Relaxed surfaces of MgHf6N8 (Fm-3m)

Miller indices refer to the conventional cell with roughly a = 8.9 Å. A slab's termination, or an adsorbate's site, needn't be the most stable one. Unless it was free, the lattice is the bulk crystal's, which may come from another functional.

A (100) slab (18 Hf, 3 Mg and 24 N atoms), relaxed in r2SCAN with the first 15 atoms held:
45
Lattice="6.3102 0 0 0 6.3102 0 0 0 26.2186" pbc="T T F"
N 3.155 0 12.026
Hf 1.578 1.578 12.026
Hf 4.733 1.578 12.026
N 0 3.155 12.026
N 3.155 3.155 11.962
Hf 1.578 4.733 12.026
Hf 4.733 4.733 12.026
N 0 0 12.089
Mg 0 0 14.257
Hf 3.155 0 14.257
N 1.533 1.533 14.257
N 4.778 1.533 14.257
Hf 0 3.155 14.257
N 1.533 4.778 14.257
N 4.778 4.778 14.257
N 0 0 7.311
N 3.155 3.155 7.426
N 3.155 0 7.55
N 0 3.155 7.55
Hf 1.561 1.561 7.675
Hf 4.75 1.561 7.675
Hf 1.561 4.75 7.675
Hf 4.75 4.75 7.675
N 1.625 1.625 9.719
N 4.686 1.625 9.719
N 1.625 4.686 9.719
N 4.686 4.686 9.719
Hf 3.155 0 9.819
Hf 0 3.155 9.819
Mg 3.155 3.155 9.807
N 0 0 16.398
Hf 1.578 1.578 16.526
Hf 4.732 1.578 16.526
N 3.155 3.155 16.486
Hf 1.578 4.732 16.526
Hf 4.732 4.732 16.526
N 3.155 0 16.569
N 0 3.155 16.569
N 1.645 1.645 18.637
N 4.666 1.645 18.637
N 1.645 4.666 18.637
N 4.666 4.666 18.637
Mg 3.155 3.155 18.669
Hf 3.155 0 18.762
Hf 0 3.155 18.762
